Relaxed structures: TaIr4Al5

In TaIr4Al5, one Al atom in 20 (site 2 of 3) was replaced by Ga or In. All runs used one cell of 40 atoms, in which the atoms and the lattice relaxed.

Ga substituting for Al (site 2 of 3) in TaIr4Al5 (P4/mmm), 1 in 20, relaxed in r2SCAN:
{"group": "I4mm", "cell": {"a": 5.911, "c": 32.121}, "sites": [["Al", "2a", 0, 0, 0], ["Al", "2a", 0, 0, 0.0952], ["Al", "2a", 0, 0, 0.1901], ["Al", "2a", 0, 0, 0.405], ["Al", "2a", 0, 0, 0.5], ["Al", "2a", 0, 0, 0.5953], ["Al", "2a", 0, 0, 0.6898], ["Al", "2a", 0, 0, 0.8104], ["Al", "2a", 0, 0, 0.9044], ["Al", "4b", 0, 0.5, 0], ["Al", "4b", 0, 0.5, 0.0953], ["Al", "4b", 0, 0.5, 0.1901], ["Al", "4b", 0, 0.5, 0.3103], ["Al", "4b", 0, 0.5, 0.4048], ["Ga", "2a", 0, 0, 0.3076], ["Ir", "8c", 0.2496, 0.2496, 0.3578], ["Ir", "8c", 0.2499, 0.2499, 0.9529], ["Ir", "8c", 0.2499, 0.2499, 0.1423], ["Ir", "8c", 0.25, 0.25, 0.5472], ["Ta", "8c", 0.2491, 0.2491, 0.75]]}

Ga substituting for Al (site 2 of 3) in TaIr4Al5 (P4/mmm), 1 in 20, relaxed in PBEsol:
{"group": "I4mm", "cell": {"a": 5.901, "c": 32.046}, "sites": [["Al", "2a", 0, 0, 0], ["Al", "2a", 0, 0, 0.0954], ["Al", "2a", 0, 0, 0.1905], ["Al", "2a", 0, 0, 0.4048], ["Al", "2a", 0, 0, 0.5], ["Al", "2a", 0, 0, 0.5954], ["Al", "2a", 0, 0, 0.6902], ["Al", "2a", 0, 0, 0.81], ["Al", "2a", 0, 0, 0.9043], ["Al", "4b", 0, 0.5, 0], ["Al", "4b", 0, 0.5, 0.0954], ["Al", "4b", 0, 0.5, 0.1905], ["Al", "4b", 0, 0.5, 0.3099], ["Al", "4b", 0, 0.5, 0.4047], ["Ga", "2a", 0, 0, 0.3073], ["Ir", "8c", 0.2495, 0.2495, 0.3575], ["Ir", "8c", 0.2499, 0.2499, 0.9528], ["Ir", "8c", 0.2499, 0.2499, 0.1426], ["Ir", "8c", 0.25, 0.25, 0.5473], ["Ta", "8c", 0.2491, 0.2491, 0.7501]]}

Ga substituting for Al (site 2 of 3) in TaIr4Al5 (P4/mmm), 1 in 20, relaxed in HSE06:
{"group": "I4mm", "cell": {"a": 5.896, "c": 32.09}, "sites": [["Al", "2a", 0, 0, 0], ["Al", "2a", 0, 0, 0.0951], ["Al", "2a", 0, 0, 0.1898], ["Al", "2a", 0, 0, 0.4051], ["Al", "2a", 0, 0, 0.5], ["Al", "2a", 0, 0, 0.5951], ["Al", "2a", 0, 0, 0.6896], ["Al", "2a", 0, 0, 0.8106], ["Al", "2a", 0, 0, 0.9047], ["Al", "4b", 0, 0.5, 0], ["Al", "4b", 0, 0.5, 0.0951], ["Al", "4b", 0, 0.5, 0.1898], ["Al", "4b", 0, 0.5, 0.3106], ["Al", "4b", 0, 0.5, 0.405], ["Ga", "2a", 0, 0, 0.308], ["Ir", "8c", 0.2498, 0.2498, 0.3584], ["Ir", "8c", 0.2499, 0.2499, 0.9531], ["Ir", "8c", 0.25, 0.25, 0.1418], ["Ir", "8c", 0.25, 0.25, 0.547], ["Ta", "8c", 0.2491, 0.2491, 0.7499]]}

In substituting for Al (site 2 of 3) in TaIr4Al5 (P4/mmm), 1 in 20, relaxed in r2SCAN:
{"group": "I4mm", "cell": {"a": 5.926, "c": 32.338}, "sites": [["Al", "2a", 0, 0, 0.0005], ["Al", "2a", 0, 0, 0.0948], ["Al", "2a", 0, 0, 0.1891], ["Al", "2a", 0, 0, 0.4058], ["Al", "2a", 0, 0, 0.5006], ["Al", "2a", 0, 0, 0.5949], ["Al", "2a", 0, 0, 0.6877], ["Al", "2a", 0, 0, 0.8105], ["Al", "2a", 0, 0, 0.9063], ["Al", "4b", 0, 0.5, 0.0006], ["Al", "4b", 0, 0.5, 0.0949], ["Al", "4b", 0, 0.5, 0.1885], ["Al", "4b", 0, 0.5, 0.3107], ["Al", "4b", 0, 0.5, 0.4061], ["In", "2a", 0, 0, 0.3067], ["Ir", "8c", 0.247, 0.247, 0.8601], ["Ir", "8c", 0.2496, 0.2496, 0.1415], ["Ir", "8c", 0.2498, 0.2498, 0.4542], ["Ir", "8c", 0.25, 0.25, 0.5475], ["Ta", "8c", 0.2452, 0.2452, 0.7471]]}

In substituting for Al (site 2 of 3) in TaIr4Al5 (P4/mmm), 1 in 20, relaxed in PBEsol:
{"group": "I4mm", "cell": {"a": 5.915, "c": 32.258}, "sites": [["Al", "2a", 0, 0, 0.0006], ["Al", "2a", 0, 0, 0.0949], ["Al", "2a", 0, 0, 0.1895], ["Al", "2a", 0, 0, 0.4056], ["Al", "2a", 0, 0, 0.5006], ["Al", "2a", 0, 0, 0.5951], ["Al", "2a", 0, 0, 0.688], ["Al", "2a", 0, 0, 0.8101], ["Al", "2a", 0, 0, 0.9062], ["Al", "4b", 0, 0.5, 0.0006], ["Al", "4b", 0, 0.5, 0.095], ["Al", "4b", 0, 0.5, 0.1889], ["Al", "4b", 0, 0.5, 0.3103], ["Al", "4b", 0, 0.5, 0.406], ["In", "2a", 0, 0, 0.3063], ["Ir", "8c", 0.2471, 0.2471, 0.8598], ["Ir", "8c", 0.2495, 0.2495, 0.1418], ["Ir", "8c", 0.2498, 0.2498, 0.4541], ["Ir", "8c", 0.25, 0.25, 0.5476], ["Ta", "8c", 0.245, 0.245, 0.7471]]}

In substituting for Al (site 2 of 3) in TaIr4Al5 (P4/mmm), 1 in 20, relaxed in HSE06:
{"group": "I4mm", "cell": {"a": 5.91, "c": 32.311}, "sites": [["Al", "2a", 0, 0, 0.0005], ["Al", "2a", 0, 0, 0.0946], ["Al", "2a", 0, 0, 0.1888], ["Al", "2a", 0, 0, 0.4059], ["Al", "2a", 0, 0, 0.5006], ["Al", "2a", 0, 0, 0.5947], ["Al", "2a", 0, 0, 0.6875], ["Al", "2a", 0, 0, 0.8107], ["Al", "2a", 0, 0, 0.9064], ["Al", "4b", 0, 0.5, 0.0006], ["Al", "4b", 0, 0.5, 0.0947], ["Al", "4b", 0, 0.5, 0.1883], ["Al", "4b", 0, 0.5, 0.3109], ["Al", "4b", 0, 0.5, 0.4063], ["In", "2a", 0, 0, 0.307], ["Ir", "8c", 0.2469, 0.2469, 0.8606], ["Ir", "8c", 0.2497, 0.2497, 0.1411], ["Ir", "8c", 0.2498, 0.2498, 0.4544], ["Ir", "8c", 0.25, 0.25, 0.5474], ["Ta", "8c", 0.2456, 0.2456, 0.7469]]}
